Relaxed structures: P63/mmc Ru(10-10) on Pmmn Cu3Al(021)

4 cells of Ru(10-10) on 1 of Cu3Al(021), with [0001] along [100]; the film is strained by −2.1% and −4.2% in the plane and +2.1% along its normal. The learned potential PET-MAD placed the film on the substrate, for up to three pairs of terminations. DFT then relaxed up to 6 Å on each side of the interface, with the rest of the substrate held and the rest of the film rigid, and the same atoms of each slab alone.

The slab of Pmmn Cu3Al(021) alone (12 Al and 36 Cu atoms), relaxed in r2SCAN+rVV10:
48
Lattice="4.1751 0 0 0 10.3395 0 0 0 25.6" pbc="T T F"
Cu 4.171 3.38 7.031
Cu 4.174 5.961 7.042
Al 4.172 8.54 6.987
Cu 4.172 0.77 7.065
Al 2.085 2.066 7.52
Cu 2.086 4.665 7.625
Cu 2.086 7.238 7.609
Cu 2.086 9.826 7.611
Cu 4.175 2.072 9.184
Al 4.175 4.668 9.15
Cu 4.175 7.252 9.191
Cu 0 9.828 9.181
Cu 2.087 0.798 9.841
Cu 2.087 3.353 9.836
Al 2.088 8.536 9.845
Cu 2.088 5.961 9.855
Cu 4.174 3.371 11.344
Cu 0 5.952 11.345
Al 0 0.792 11.354
Cu 0.001 8.538 11.361
Cu 2.088 2.098 12.042
Al 2.088 4.684 12.047
Cu 2.088 7.272 12.049
Cu 2.088 9.842 12.053
Cu 0 2.045 13.541
Cu 0 4.616 13.544
Al 0 7.204 13.547
Cu 0 9.79 13.552
Cu 2.087 3.355 14.244
Al 2.087 0.759 14.262
Cu 2.087 5.934 14.257
Cu 2.087 8.517 14.254
Cu 4.175 0.74 15.784
Al 0 3.343 15.779
Cu 4.175 5.923 15.753
Cu 0 8.537 15.771
Cu 2.087 2.057 16.433
Cu 2.087 4.641 16.406
Cu 2.087 9.815 16.436
Al 2.087 7.218 16.467
Cu 4.174 2.054 18.011
Cu 4.174 4.659 17.998
Cu 4.174 7.217 17.995
Al 4.174 9.81 18.117
Cu 2.086 0.763 18.544
Al 2.086 3.361 18.601
Cu 2.086 5.94 18.576
Cu 2.086 8.494 18.594

The strained slab of P63/mmc Ru(10-10) alone (40 Ru atoms), relaxed in r2SCAN+rVV10:
40
Lattice="4.1751 0 0 0 10.3395 0 0 0 24" pbc="T T F"
Ru 0.004 0.766 6.879
Ru 0.004 3.351 6.879
Ru 0.004 5.936 6.879
Ru 0.004 8.521 6.879
Ru 2.092 2.058 7.639
Ru 2.092 4.643 7.639
Ru 2.092 7.228 7.639
Ru 2.092 9.813 7.639
Ru 0.005 2.058 9.191
Ru 0.005 4.643 9.191
Ru 0.005 7.228 9.191
Ru 0.005 9.813 9.191
Ru 2.092 0.766 10.014
Ru 2.092 3.351 10.014
Ru 2.092 5.936 10.014
Ru 2.092 8.521 10.014
Ru 0.004 0.766 11.582
Ru 0.004 3.351 11.582
Ru 0.004 5.936 11.582
Ru 0.004 8.521 11.582
Ru 2.092 2.059 12.407
Ru 2.092 4.644 12.407
Ru 2.092 7.229 12.407
Ru 2.092 9.813 12.407
Ru 0.004 2.057 13.976
Ru 0.004 4.641 13.976
Ru 0.004 7.226 13.976
Ru 0.004 9.811 13.976
Ru 2.091 0.764 14.787
Ru 2.091 3.349 14.787
Ru 2.091 5.934 14.787
Ru 2.091 8.519 14.787
Ru 0.003 0.764 16.319
Ru 0.003 3.349 16.319
Ru 0.003 5.934 16.319
Ru 0.003 8.519 16.319
Ru 2.088 2.057 17.07
Ru 2.088 4.641 17.07
Ru 2.088 7.226 17.07
Ru 2.088 9.811 17.07
